Relaxed structures from a DFT study of these cases:
- HfCl4 adsorbed on a full inhibitor layer of acetic acid (bound by AcOH → C2H3O2* + ½ H2; 6.7 per nm²), less one molecule per cell, on bare Cu(111)
- the reaction [C2H3O2]* + HfCl4 → Cl* + [C2H3O2]HfCl3* at a full inhibitor layer of acetic acid (bound by AcOH → C2H3O2* + ½ H2; 6.7 per nm²) on bare Cu(111)
- the reaction [C2H3O2]* + HfCl4 → Cl* + [C2H3O2]HfCl3* at a full inhibitor layer of acetic acid (bound by AcOH → C2H3O2* + ½ H2; 6.7 per nm²), less one molecule per cell, on bare Cu(111)
- HfCl4 adsorbed on a full inhibitor layer of acetic acid (bound by AcOH → C2H3O2* + ½ H2; 6.7 per nm²) on bare Cu(111)
- the reaction HfCl4 → HfCl3* + Cl* at a full inhibitor layer of acetic acid (bound by AcOH → C2H3O2* + ½ H2; 6.7 per nm²) on bare Cu(111)

They can include metastable forms and reference structures, such as a clean host or a free molecule. Learned potentials proposed many of the starting structures, and made any amorphous part.

A slab (C20Cl4Cu108H30HfO20), relaxed in r2SCAN+rVV10 with the first 54 atoms held:
183
Lattice="13.0813 0 0 -6.5407 11.3288 0 0 0 30" pbc="T T F"
Cu 2.907 0 6
Cu 7.267 0 6
Cu 11.628 0 6
Cu 0.727 1.259 6
Cu 5.087 1.259 6
Cu 9.448 1.259 6
Cu -1.454 2.518 6
Cu 2.907 2.518 6
Cu 7.267 2.518 6
Cu 0.727 3.776 6
Cu 5.087 3.776 6
Cu 9.448 3.776 6
Cu -1.454 5.035 6
Cu 2.907 5.035 6
Cu 7.267 5.035 6
Cu -3.634 6.294 6
Cu 0.727 6.294 6
Cu 5.087 6.294 6
Cu -1.454 7.553 6
Cu 2.907 7.553 6
Cu 7.267 7.553 6
Cu -3.634 8.811 6
Cu 0.727 8.811 6
Cu 5.087 8.811 6
Cu -5.814 10.07 6
Cu -1.453 10.07 6
Cu 2.907 10.07 6
Cu 1.454 0 8.056
Cu 5.814 0 8.056
Cu 10.174 0 8.056
Cu -0.727 1.259 8.056
Cu 3.634 1.259 8.056
Cu 7.994 1.259 8.056
Cu 1.454 2.518 8.056
Cu 5.814 2.518 8.056
Cu 10.174 2.518 8.056
Cu -0.727 3.776 8.056
Cu 3.634 3.776 8.056
Cu 7.994 3.776 8.056
Cu -2.907 5.035 8.056
Cu 1.454 5.035 8.056
Cu 5.814 5.035 8.056
Cu -0.727 6.294 8.056
Cu 3.634 6.294 8.056
Cu 7.994 6.294 8.056
Cu -2.907 7.553 8.056
Cu 1.454 7.553 8.056
Cu 5.814 7.553 8.056
Cu -5.087 8.811 8.056
Cu -0.727 8.811 8.056
Cu 3.634 8.811 8.056
Cu -2.907 10.07 8.056
Cu 1.454 10.07 8.056
Cu 5.814 10.07 8.056
Cu 6.534 1.22 10.137
Cu 10.912 1.244 10.093
Cu -0.004 2.493 10.146
Cu 8.721 2.513 10.086
Cu 6.546 3.731 10.105
Cu 2.173 3.75 10.115
Cu 10.888 3.765 10.12
Cu -0.008 5.014 10.101
Cu 4.361 4.981 10.076
Cu 8.714 5.032 10.088
Cu -2.194 6.285 10.079
Cu 2.187 6.258 10.068
Cu 6.515 6.264 10.079
Cu -0.011 7.533 10.083
Cu 4.354 7.549 10.085
Cu 8.688 7.557 10.077
Cu 2.171 8.81 10.076
Cu 6.528 8.803 10.12
Cu -0.022 10.048 10.14
Cu 4.362 10.072 10.128
Cu -2.216 11.307 10.122
Cu 2.163 11.318 10.089
Cu 2.162 1.258 10.151
Cu 4.35 2.48 10.163
Cu -2.201 8.802 10.156
Cu -4.389 10.052 10.153
Cu 6.538 11.316 10.179
Cu 9.452 1.268 12.051
Cu 7.313 2.426 12.148
Cu 11.582 2.549 12.136
Cu 0.713 3.779 12.136
Cu 9.403 3.826 12.145
Cu -1.485 5.02 12.107
Cu 2.948 5.001 12.099
Cu 7.251 5.003 12.091
Cu 0.758 6.239 12.077
Cu 5.034 6.255 12.062
Cu 9.422 6.314 12.052
Cu 7.173 7.472 12.094
Cu -1.445 7.556 12.129
Cu 2.905 7.557 12.052
Cu 0.698 8.766 12.132
Cu 5.027 8.791 12.133
Cu 2.912 10.06 12.107
Cu -3.689 11.301 12.145
Cu 11.585 0.028 12.202
Cu 5.09 1.222 12.164
Cu 0.704 1.26 12.231
Cu 2.923 2.532 12.215
Cu 5.173 3.702 12.151
Cu -3.686 8.773 12.188
Cu -1.491 10.001 12.208
Cu 7.202 10 12.218
Cu 0.749 11.247 12.187
O -1.331 6.25 13.708
O -3.783 7.428 13.837
O 1.978 10.686 13.823
O -1.222 11.304 13.785
O 4.241 5.821 13.864
Cl 1.617 7.351 13.913
O 7.176 6.784 14.035
O 2.702 0.02 14.066
O 11.3 0.341 14.136
O 7.841 2.212 14.074
O 11.347 2.577 14.07
O 2.864 3.134 14.13
O 0.859 4.123 14.063
O 5.637 4.095 14.082
O 8.902 4.18 14.069
O 4.981 8.749 14.08
O 0.809 1.182 14.219
O 7.027 9.654 14.16
C 8.299 7.043 14.537
C 4.936 5.021 14.568
C 1.75 0.521 14.729
C 11.33 1.476 14.687
C 8.338 3.215 14.664
C 1.86 3.678 14.682
C 5.997 9.16 14.702
C 5.015 0.077 15.022
C -1.343 6.507 14.955
C 1.764 10.187 14.978
H 4.292 2.043 15.222
O 0.613 9.805 15.298
H 6.023 1.884 15.358
O -1.249 7.694 15.353
H -2.04 4.576 15.477
C 5.083 1.419 15.649
H 3.774 10.471 15.566
O -1.834 10.401 15.723
C -1.442 5.375 15.913
H -0.43 4.988 16.039
C 8.532 6.872 15.997
C 2.868 10.034 15.954
C 4.926 5.231 16.05
H 9.138 5.976 16.125
H 3.002 8.963 16.122
C 1.809 0.339 16.217
C 11.285 1.542 16.189
C 8.226 3.274 16.161
C 1.858 3.816 16.178
C 5.991 9.057 16.202
H 5.798 5.842 16.289
H 7.412 3.961 16.402
H 1.739 4.867 16.45
H 4.036 5.775 16.359
H -3.973 7.707 16.392
H 10.248 1.454 16.517
H -1.399 2.491 16.54
H 7.606 6.751 16.549
H 5.391 8.207 16.524
H -4.372 10.668 16.452
H 11.835 0.714 16.629
H 2.536 1.04 16.632
H 7.988 2.299 16.582
H 0.999 3.272 16.576
H 2.768 3.421 16.62
H 9.138 3.673 16.604
H 5.016 4.284 16.581
H 7.002 8.996 16.593
H 5.53 9.955 16.613
H 0.844 0.529 16.678
H 4.996 1.344 16.73
Hf -0.652 9.084 16.827
H -1.806 5.716 16.881
H 2.557 10.464 16.909
Cl 0.98 7.454 17.529
Cl 0.182 10.864 18.218
Cl -2.458 8.501 18.281

A slab (C20Cu108H30O20), relaxed in r2SCAN+rVV10 with the first 54 atoms held:
178
Lattice="13.0813 0 0 -6.5407 11.3288 0 0 0 25" pbc="T T F"
Cu 2.907 0 6
Cu 7.267 0 6
Cu 11.628 0 6
Cu 0.727 1.259 6
Cu 5.087 1.259 6
Cu 9.448 1.259 6
Cu -1.454 2.518 6
Cu 2.907 2.518 6
Cu 7.267 2.518 6
Cu 0.727 3.776 6
Cu 5.087 3.776 6
Cu 9.448 3.776 6
Cu -1.454 5.035 6
Cu 2.907 5.035 6
Cu 7.267 5.035 6
Cu -3.634 6.294 6
Cu 0.727 6.294 6
Cu 5.087 6.294 6
Cu -1.454 7.553 6
Cu 2.907 7.553 6
Cu 7.267 7.553 6
Cu -3.634 8.811 6
Cu 0.727 8.811 6
Cu 5.087 8.811 6
Cu -5.814 10.07 6
Cu -1.453 10.07 6
Cu 2.907 10.07 6
Cu 1.454 0 8.056
Cu 5.814 0 8.056
Cu 10.174 0 8.056
Cu -0.727 1.259 8.056
Cu 3.634 1.259 8.056
Cu 7.994 1.259 8.056
Cu 1.454 2.518 8.056
Cu 5.814 2.518 8.056
Cu 10.174 2.518 8.056
Cu -0.727 3.776 8.056
Cu 3.634 3.776 8.056
Cu 7.994 3.776 8.056
Cu -2.907 5.035 8.056
Cu 1.454 5.035 8.056
Cu 5.814 5.035 8.056
Cu -0.727 6.294 8.056
Cu 3.634 6.294 8.056
Cu 7.994 6.294 8.056
Cu -2.907 7.553 8.056
Cu 1.454 7.553 8.056
Cu 5.814 7.553 8.056
Cu -5.087 8.811 8.056
Cu -0.727 8.811 8.056
Cu 3.634 8.811 8.056
Cu -2.907 10.07 8.056
Cu 1.454 10.07 8.056
Cu 5.814 10.07 8.056
Cu 6.524 1.239 10.1
Cu 10.92 1.24 10.085
Cu 8.714 2.517 10.068
Cu 6.54 3.745 10.11
Cu 2.18 3.757 10.127
Cu 10.9 3.757 10.13
Cu 0 5 10.099
Cu 4.356 4.993 10.078
Cu 8.718 5.038 10.08
Cu -2.184 6.276 10.08
Cu 2.17 6.269 10.119
Cu 6.519 6.268 10.108
Cu -0.004 7.525 10.087
Cu 4.341 7.548 10.09
Cu 8.682 7.55 10.081
Cu -2.199 8.784 10.118
Cu 2.185 8.813 10.075
Cu 6.53 8.795 10.139
Cu -0.007 10.041 10.082
Cu 4.36 10.067 10.131
Cu -2.214 11.316 10.095
Cu 2.16 11.318 10.081
Cu 2.169 1.258 10.165
Cu 0.003 2.481 10.159
Cu 4.342 2.501 10.161
Cu -4.391 10.054 10.152
Cu 6.543 11.308 10.183
Cu 9.442 1.275 12.02
Cu 5.057 1.269 12.134
Cu 7.299 2.433 12.129
Cu 0.736 3.748 12.136
Cu 9.421 3.805 12.107
Cu -1.491 5.003 12.12
Cu 2.938 5.032 12.13
Cu 7.276 5.004 12.112
Cu 0.757 6.244 12.138
Cu -3.629 6.311 12.055
Cu 5.041 6.278 12.068
Cu -1.43 7.562 12.135
Cu 2.869 7.579 12.103
Cu -3.658 8.776 12.142
Cu 0.724 8.771 12.08
Cu 5.027 8.778 12.124
Cu -1.468 9.986 12.086
Cu 2.881 10.134 12.126
Cu -3.644 11.283 12.148
Cu 0.745 11.281 12.109
Cu 11.597 0.013 12.18
Cu 2.933 2.538 12.246
Cu 11.593 2.523 12.163
Cu 5.161 3.739 12.159
Cu 7.205 7.458 12.16
Cu 7.221 9.976 12.248
Cu 0.735 1.218 12.253
O -0.791 11.265 13.51
O -0.729 6.211 13.553
O 3.992 5.773 13.848
O -3.543 7.448 13.809
O 1.837 8.143 13.779
O 8.664 4.274 13.937
O 11.326 0.204 14.123
O 7.716 2.256 14.101
O 11.249 2.439 14.098
O 0.891 3.973 14.062
O 5.51 4.152 14.113
O 4.956 8.676 14.065
O 2.301 10.301 14.082
O -3.654 11.256 14.091
O 0.946 1.045 14.227
O 2.904 2.999 14.212
O 7.395 6.95 14.178
O 6.959 9.673 14.216
C 2.073 9.152 14.536
C 8.186 3.303 14.611
C 4.787 5.07 14.565
C 8.536 7.257 14.588
C 1.924 0.439 14.734
C 11.24 1.32 14.689
C 1.887 3.555 14.715
C 5.902 9.202 14.715
C -0.933 10.765 14.745
C -0.657 6.101 14.903
O -1.037 9.571 14.932
H -2.683 5.386 15.02
H -1.436 4.204 15.307
H 5.031 1.331 15.538
C -1.72 5.241 15.502
O 0.22 6.617 15.548
C 5.647 0.475 15.821
H 6.676 0.834 15.883
C 4.893 5.423 16.017
C 2.029 8.931 16.011
C 8.181 3.468 16.102
H 5.779 6.057 16.113
C 8.783 7.442 16.056
C 2.014 0.329 16.231
C 11.073 1.321 16.185
C 1.822 3.765 16.202
C 5.723 9.241 16.208
H 7.455 4.247 16.342
H 4.021 5.98 16.35
H -3.246 7.63 16.252
H 2.634 8.06 16.257
H 1.001 8.689 16.281
H 10.092 0.9 16.419
H 9.159 3.809 16.44
H 1.603 4.816 16.397
H 8.192 8.296 16.387
H 4.765 9.712 16.423
H 2.374 9.816 16.54
H -4.225 10.646 16.5
H 11.825 0.676 16.636
H 2.796 1.007 16.581
H 11.146 2.326 16.593
H 7.898 2.548 16.608
H 0.984 3.184 16.592
H 5.042 4.527 16.617
H -1.776 5.422 16.575
H 8.438 6.564 16.605
H 5.677 8.222 16.594
H 1.074 0.596 16.708
H 2.742 3.457 16.694
H 6.525 9.786 16.699
H 5.333 0.049 16.77

A slab (C20Cl4Cu108H30HfO20), relaxed in r2SCAN+rVV10 with the first 54 atoms held:
183
Lattice="13.0813 0 0 -6.5407 11.3288 0 0 0 30" pbc="T T F"
Cu 2.907 0 6
Cu 7.267 0 6
Cu 11.628 0 6
Cu 0.727 1.259 6
Cu 5.087 1.259 6
Cu 9.448 1.259 6
Cu -1.454 2.518 6
Cu 2.907 2.518 6
Cu 7.267 2.518 6
Cu 0.727 3.776 6
Cu 5.087 3.776 6
Cu 9.448 3.776 6
Cu -1.454 5.035 6
Cu 2.907 5.035 6
Cu 7.267 5.035 6
Cu -3.634 6.294 6
Cu 0.727 6.294 6
Cu 5.087 6.294 6
Cu -1.454 7.553 6
Cu 2.907 7.553 6
Cu 7.267 7.553 6
Cu -3.634 8.811 6
Cu 0.727 8.811 6
Cu 5.087 8.811 6
Cu -5.814 10.07 6
Cu -1.453 10.07 6
Cu 2.907 10.07 6
Cu 1.454 0 8.056
Cu 5.814 0 8.056
Cu 10.174 0 8.056
Cu -0.727 1.259 8.056
Cu 3.634 1.259 8.056
Cu 7.994 1.259 8.056
Cu 1.454 2.518 8.056
Cu 5.814 2.518 8.056
Cu 10.174 2.518 8.056
Cu -0.727 3.776 8.056
Cu 3.634 3.776 8.056
Cu 7.994 3.776 8.056
Cu -2.907 5.035 8.056
Cu 1.454 5.035 8.056
Cu 5.814 5.035 8.056
Cu -0.727 6.294 8.056
Cu 3.634 6.294 8.056
Cu 7.994 6.294 8.056
Cu -2.907 7.553 8.056
Cu 1.454 7.553 8.056
Cu 5.814 7.553 8.056
Cu -5.087 8.811 8.056
Cu -0.727 8.811 8.056
Cu 3.634 8.811 8.056
Cu -2.907 10.07 8.056
Cu 1.454 10.07 8.056
Cu 5.814 10.07 8.056
Cu 2.165 1.245 10.14
Cu 6.522 1.24 10.105
Cu 10.909 1.239 10.104
Cu -0.009 2.49 10.143
Cu 4.345 2.499 10.15
Cu 8.719 2.492 10.081
Cu 2.149 3.744 10.096
Cu 6.529 3.746 10.079
Cu 10.896 3.761 10.109
Cu -0.022 5.034 10.122
Cu 4.354 5.006 10.105
Cu 8.712 5.015 10.065
Cu 2.174 6.243 10.081
Cu -2.183 6.3 10.075
Cu 6.513 6.292 10.103
Cu 0.003 7.544 10.108
Cu 4.355 7.532 10.097
Cu 8.695 7.553 10.087
Cu -2.202 8.799 10.14
Cu 2.184 8.8 10.098
Cu -0.015 10.048 10.109
Cu 4.367 10.072 10.124
Cu -2.218 11.31 10.116
Cu 2.174 11.304 10.063
Cu 6.538 8.794 10.151
Cu -4.39 10.047 10.169
Cu 6.544 11.306 10.184
Cu 7.26 5.016 12.044
Cu 9.426 6.264 12.033
Cu 9.449 1.242 12.066
Cu 7.261 2.473 12.119
Cu 11.577 2.526 12.142
Cu 0.645 3.797 12.131
Cu 9.414 3.78 12.104
Cu 2.921 4.947 12.104
Cu -1.524 5.055 12.117
Cu 0.748 6.279 12.138
Cu 5.048 6.251 12.149
Cu -1.43 7.543 12.133
Cu 2.892 7.48 12.058
Cu 0.732 8.819 12.136
Cu 5.022 8.768 12.108
Cu -1.476 10.028 12.133
Cu 2.899 10.051 12.127
Cu 0.723 11.323 12.086
Cu 11.625 0.015 12.206
Cu 0.73 1.264 12.221
Cu 5.071 1.254 12.161
Cu 2.903 2.508 12.169
Cu 5.157 3.734 12.161
Cu 7.248 7.461 12.181
Cu -3.653 8.747 12.175
Cu -3.672 11.301 12.165
Cu 7.209 9.989 12.271
O 8.322 3.271 13.801
O 1.952 6.737 13.838
O -1.127 11.234 13.758
Cl 8.634 0.14 13.933
O 2.89 3.68 13.889
O -1.888 5.285 14.039
O 4.806 8.874 14.021
O 11.291 2.517 14.068
O 5.68 4.034 14.059
O 0.711 4.128 14.092
O 4.82 6.099 14.108
O 7.617 6.966 14.124
O -1.054 7.349 14.058
O -3.7 8.343 14.098
O 1.169 8.807 14.088
O -3.747 11.32 14.115
O 11.537 0.301 14.166
O 1 1.32 14.189
O 6.878 9.708 14.233
C 1.737 7.792 14.539
C 1.835 3.903 14.586
C -1.387 6.28 14.631
C 1.886 0.611 14.737
C 11.396 1.428 14.7
C 5.282 5.073 14.664
C 8.515 7.652 14.695
C 5.776 9.313 14.704
C -1.255 11.184 15.015
C 8.294 3.302 15.051
H -2.237 9.329 15.175
H 8.931 5.255 15.407
H 10.171 4.042 15.509
H -0.532 9.313 15.584
O 5.366 0.917 15.716
O 7.551 2.49 15.705
C -1.456 9.884 15.693
C 9.14 4.259 15.791
H 3.245 7.41 15.956
C 2.223 7.788 15.954
C 2.006 3.93 16.073
C -1.116 6.165 16.106
C 1.911 0.499 16.232
C 11.278 1.492 16.198
C 5.399 5.068 16.164
H -0.21 5.563 16.208
C 8.575 7.659 16.2
C 5.579 9.302 16.193
H 2.769 3.221 16.387
H 2.348 4.929 16.355
H 6.452 5.011 16.445
H 2.178 8.79 16.375
H 4.582 9.675 16.424
H 10.223 1.374 16.467
H -3.497 7.422 16.536
H 5.638 8.268 16.541
H -4.725 8.672 16.537
H -4.645 10.771 16.496
H 2.847 0.908 16.616
H 11.624 2.454 16.571
H 1.064 3.72 16.575
H 4.89 4.193 16.574
H -1.913 5.633 16.62
H 4.965 5.964 16.604
H 7.86 6.969 16.641
H -0.953 7.141 16.556
H 1.605 7.117 16.555
H 11.828 0.679 16.663
H 1.071 1.015 16.689
H 6.333 9.893 16.705
H -1.693 10.029 16.745
H 8.981 4.198 16.863
Hf 6.509 1.729 17.234
Cl 0.991 11.056 17.836
Cl 4.459 2.106 18.38
Cl 7.654 3.161 18.768

A slab (C20Cl4Cu108H30HfO20), relaxed in r2SCAN+rVV10 with the first 54 atoms held:
183
Lattice="13.0813 0 0 -6.5407 11.3288 0 0 0 30" pbc="T T F"
Cu 2.907 0 6
Cu 7.267 0 6
Cu 11.628 0 6
Cu 0.727 1.259 6
Cu 5.087 1.259 6
Cu 9.448 1.259 6
Cu -1.454 2.518 6
Cu 2.907 2.518 6
Cu 7.267 2.518 6
Cu 0.727 3.776 6
Cu 5.087 3.776 6
Cu 9.448 3.776 6
Cu -1.454 5.035 6
Cu 2.907 5.035 6
Cu 7.267 5.035 6
Cu -3.634 6.294 6
Cu 0.727 6.294 6
Cu 5.087 6.294 6
Cu -1.454 7.553 6
Cu 2.907 7.553 6
Cu 7.267 7.553 6
Cu -3.634 8.811 6
Cu 0.727 8.811 6
Cu 5.087 8.811 6
Cu -5.814 10.07 6
Cu -1.453 10.07 6
Cu 2.907 10.07 6
Cu 1.454 0 8.056
Cu 5.814 0 8.056
Cu 10.174 0 8.056
Cu -0.727 1.259 8.056
Cu 3.634 1.259 8.056
Cu 7.994 1.259 8.056
Cu 1.454 2.518 8.056
Cu 5.814 2.518 8.056
Cu 10.174 2.518 8.056
Cu -0.727 3.776 8.056
Cu 3.634 3.776 8.056
Cu 7.994 3.776 8.056
Cu -2.907 5.035 8.056
Cu 1.454 5.035 8.056
Cu 5.814 5.035 8.056
Cu -0.727 6.294 8.056
Cu 3.634 6.294 8.056
Cu 7.994 6.294 8.056
Cu -2.907 7.553 8.056
Cu 1.454 7.553 8.056
Cu 5.814 7.553 8.056
Cu -5.087 8.811 8.056
Cu -0.727 8.811 8.056
Cu 3.634 8.811 8.056
Cu -2.907 10.07 8.056
Cu 1.454 10.07 8.056
Cu 5.814 10.07 8.056
Cu 2.163 1.242 10.14
Cu 6.516 1.237 10.108
Cu 10.906 1.234 10.104
Cu -0.011 2.486 10.139
Cu 8.711 2.488 10.079
Cu 2.15 3.741 10.095
Cu 6.526 3.744 10.081
Cu 10.888 3.749 10.091
Cu -0.018 5.034 10.106
Cu 4.354 5.003 10.108
Cu 8.72 5.021 10.079
Cu 2.179 6.242 10.08
Cu -2.191 6.306 10.07
Cu 6.512 6.289 10.101
Cu 0.006 7.543 10.099
Cu 4.357 7.532 10.099
Cu 8.703 7.535 10.114
Cu -2.204 8.803 10.139
Cu 2.185 8.798 10.096
Cu -0.017 10.048 10.106
Cu 4.369 10.071 10.125
Cu -2.222 11.31 10.119
Cu 2.17 11.301 10.062
Cu 4.344 2.498 10.155
Cu 6.542 8.789 10.153
Cu -4.392 10.043 10.171
Cu 6.542 11.302 10.187
Cu 7.262 5.013 12.037
Cu 9.442 1.234 12.063
Cu 7.247 2.468 12.119
Cu 11.571 2.531 12.139
Cu 9.402 3.749 12.099
Cu 0.637 3.799 12.117
Cu 2.917 4.946 12.105
Cu -1.507 5.032 12.058
Cu 5.052 6.248 12.147
Cu 9.459 6.249 12.106
Cu 0.747 6.278 12.131
Cu 2.894 7.482 12.061
Cu -1.414 7.555 12.114
Cu 0.734 8.824 12.126
Cu 5.027 8.769 12.107
Cu -1.477 10.033 12.137
Cu 2.904 10.049 12.124
Cu 0.718 11.321 12.088
Cu 11.625 0.029 12.213
Cu 0.728 1.271 12.219
Cu 5.062 1.251 12.17
Cu 2.896 2.51 12.173
Cu 5.15 3.733 12.174
Cu 7.255 7.453 12.182
Cu -3.652 8.75 12.179
Cu -3.677 11.303 12.17
Cu 7.205 9.991 12.275
O 8.26 3.23 13.812
O 1.964 6.761 13.824
O -1.136 11.213 13.783
Cl 8.643 0.113 13.931
O 2.815 3.742 13.889
O -2.372 5.48 13.876
O -1.033 7.245 14.047
O 4.777 8.908 14.017
O 11.289 2.589 14.08
O 5.606 4.015 14.088
O 0.635 4.188 14.079
O 4.816 6.11 14.099
O 7.579 7 14.137
O -3.718 8.349 14.101
O 1.116 8.804 14.084
O -3.769 11.322 14.122
O 11.53 0.37 14.169
O 1.005 1.358 14.187
O 6.846 9.743 14.242
C -1.605 6.252 14.546
C 1.702 7.799 14.535
C 1.759 3.966 14.581
C 1.875 0.632 14.739
C 11.383 1.495 14.707
C 5.241 5.077 14.673
C 8.481 7.68 14.703
C 5.739 9.355 14.705
C -1.295 11.129 15.033
C 8.194 3.254 15.06
H -2.274 9.277 15.152
H 8.784 5.217 15.438
H 10.042 4.022 15.562
H -0.566 9.238 15.551
O 7.45 2.427 15.696
C -1.485 9.811 15.68
O 5.278 0.846 15.764
C 9.005 4.223 15.822
H -0.862 4.949 16.015
C -1.338 5.931 15.988
H 3.196 7.463 15.975
C 2.155 7.786 15.96
C 1.931 3.992 16.067
C 1.892 0.525 16.235
C 11.244 1.542 16.204
C 5.351 5.097 16.173
C 8.516 7.723 16.207
C 5.518 9.365 16.192
H 2.338 4.968 16.339
H 2.651 3.24 16.38
H -0.685 6.679 16.428
H 2.048 8.772 16.406
H 4.516 9.737 16.4
H 10.191 1.381 16.458
H 6.401 5.014 16.462
H 1.567 7.063 16.528
H -4.938 8.702 16.509
H -4.674 10.798 16.504
H 2.83 0.926 16.62
H 11.547 2.511 16.596
H 0.983 3.845 16.58
H 4.818 4.246 16.6
H -2.262 5.867 16.559
H 4.946 6.017 16.59
H -3.542 7.646 16.571
H 5.579 8.338 16.559
H 11.817 0.745 16.669
H 1.055 1.052 16.686
H 7.887 6.958 16.654
H -1.719 9.928 16.736
H 6.259 9.972 16.707
H 8.832 4.151 16.892
Hf 6.436 1.678 17.252
Cl 0.883 10.987 17.866
Cl 4.401 2.158 18.38
Cl 7.644 3.054 18.791

A slab (C18Cl4Cu108H27HfO18), relaxed in r2SCAN+rVV10 with the first 54 atoms held:
176
Lattice="13.0813 0 0 -6.5407 11.3288 0 0 0 25" pbc="T T F"
Cu 2.907 0 6
Cu 7.267 0 6
Cu 11.628 0 6
Cu 0.727 1.259 6
Cu 5.087 1.259 6
Cu 9.448 1.259 6
Cu -1.454 2.518 6
Cu 2.907 2.518 6
Cu 7.267 2.518 6
Cu 0.727 3.776 6
Cu 5.087 3.776 6
Cu 9.448 3.776 6
Cu -1.454 5.035 6
Cu 2.907 5.035 6
Cu 7.267 5.035 6
Cu -3.634 6.294 6
Cu 0.727 6.294 6
Cu 5.087 6.294 6
Cu -1.454 7.553 6
Cu 2.907 7.553 6
Cu 7.267 7.553 6
Cu -3.634 8.811 6
Cu 0.727 8.811 6
Cu 5.087 8.811 6
Cu -5.814 10.07 6
Cu -1.453 10.07 6
Cu 2.907 10.07 6
Cu 1.454 0 8.056
Cu 5.814 0 8.056
Cu 10.174 0 8.056
Cu -0.727 1.259 8.056
Cu 3.634 1.259 8.056
Cu 7.994 1.259 8.056
Cu 1.454 2.518 8.056
Cu 5.814 2.518 8.056
Cu 10.174 2.518 8.056
Cu -0.727 3.776 8.056
Cu 3.634 3.776 8.056
Cu 7.994 3.776 8.056
Cu -2.907 5.035 8.056
Cu 1.454 5.035 8.056
Cu 5.814 5.035 8.056
Cu -0.727 6.294 8.056
Cu 3.634 6.294 8.056
Cu 7.994 6.294 8.056
Cu -2.907 7.553 8.056
Cu 1.454 7.553 8.056
Cu 5.814 7.553 8.056
Cu -5.087 8.811 8.056
Cu -0.727 8.811 8.056
Cu 3.634 8.811 8.056
Cu -2.907 10.07 8.056
Cu 1.454 10.07 8.056
Cu 5.814 10.07 8.056
Cu 2.182 1.245 10.121
Cu 10.895 1.237 10.07
Cu 6.533 1.261 10.084
Cu 0 2.498 10.12
Cu 4.33 2.517 10.111
Cu 8.716 2.482 10.063
Cu 2.157 3.744 10.095
Cu 6.544 3.775 10.114
Cu 10.9 3.758 10.094
Cu -0.011 5.032 10.139
Cu 4.372 5.014 10.097
Cu 8.706 5.024 10.083
Cu -2.179 6.293 10.09
Cu 2.163 6.266 10.082
Cu -0.007 7.543 10.13
Cu 8.698 7.545 10.112
Cu 2.177 8.773 10.083
Cu 6.513 8.781 10.12
Cu -4.362 10.035 10.111
Cu 4.358 10.046 10.096
Cu -0.018 10.055 10.117
Cu -2.2 11.288 10.104
Cu 2.152 11.302 10.098
Cu 6.533 11.312 10.095
Cu 6.528 6.278 10.174
Cu 4.351 7.513 10.16
Cu -2.184 8.786 10.175
Cu 9.449 3.717 12.039
Cu 2.913 4.973 12.036
Cu 7.263 0.039 12.137
Cu 0.7 1.227 12.132
Cu 5.065 1.24 12.05
Cu 9.464 1.183 12.083
Cu 7.272 2.501 12.107
Cu 11.634 2.48 12.113
Cu 5.116 3.712 12.125
Cu -1.509 4.994 12.125
Cu 9.447 6.279 12.062
Cu 2.876 7.473 12.138
Cu 0.746 8.844 12.11
Cu 2.884 10.045 12.072
Cu 7.219 10.038 12.086
Cu -3.612 11.3 12.135
Cu 5.074 11.292 12.127
Cu 2.887 2.507 12.204
Cu 0.688 3.755 12.157
Cu 7.308 5.079 12.202
Cu 5.048 6.217 12.235
Cu 0.748 6.253 12.172
Cu -1.412 7.512 12.193
Cu 7.215 7.569 12.191
Cu -3.648 8.768 12.183
Cu 5.026 8.812 12.177
Cu -1.46 10.07 12.193
O 8.471 2.984 13.699
O 1.619 0.155 13.768
O 1.859 6.817 13.941
O 6.959 0.403 14.039
O -2.127 5.148 14.006
O 1.213 8.952 14.031
Cl 11.011 1.317 14.118
O 5.369 3.616 14.066
O 0.727 3.934 14.109
O -1.16 7.163 14.133
O 7.233 7.827 14.142
O -3.725 8.542 14.129
O 4.395 8.723 14.061
O -1.317 10.312 14.129
O 2.681 2.837 14.157
O 7.823 5.051 14.209
O 4.791 5.78 14.161
C 8.228 3.921 14.553
C 1.491 7.858 14.585
C 1.742 3.482 14.71
C 5.107 4.679 14.696
C -1.663 6.134 14.661
C 8.31 8.149 14.719
C -0.433 11.035 14.667
C 1.655 0.381 15.013
C 4.919 8.979 15.162
O 5.631 10.032 15.358
H -3.174 10.518 15.402
O 0.665 0.913 15.606
H 3.553 0.921 15.644
C 2.874 0.075 15.797
C 8.479 3.559 15.975
H 9.529 3.277 16.078
H 3.994 7.29 16.055
C 1.365 7.815 16.075
H 7.898 2.668 16.219
C 1.851 3.762 16.178
C 5.214 4.632 16.195
C -1.693 6.039 16.156
C 8.349 8.064 16.219
C -0.384 11.108 16.165
H 2.124 4.814 16.285
H 0.328 8.048 16.318
C 4.742 8.033 16.302
H 5.696 7.525 16.44
Hf 11.96 0.42 16.501
H 5.933 0.802 16.479
H 5.292 3.606 16.545
H 6.113 5.179 16.481
H -2.566 5.479 16.485
H -0.814 5.473 16.472
H 1.632 6.846 16.486
H 8.05 7.059 16.524
H 1.983 8.601 16.51
H 0.63 10.89 16.493
H 2.616 3.147 16.646
H -1.668 7.026 16.61
H -3.737 8.285 16.594
H 7.636 8.771 16.648
H -1.093 10.421 16.62
H 0.889 3.608 16.662
H 8.243 4.374 16.655
H 4.367 5.129 16.662
H -3.903 11.319 16.857
Cl 3.155 11.118 16.956
H 4.507 8.571 17.22
Cl -1.368 2.638 17.359
Cl 6.454 10.773 18.385
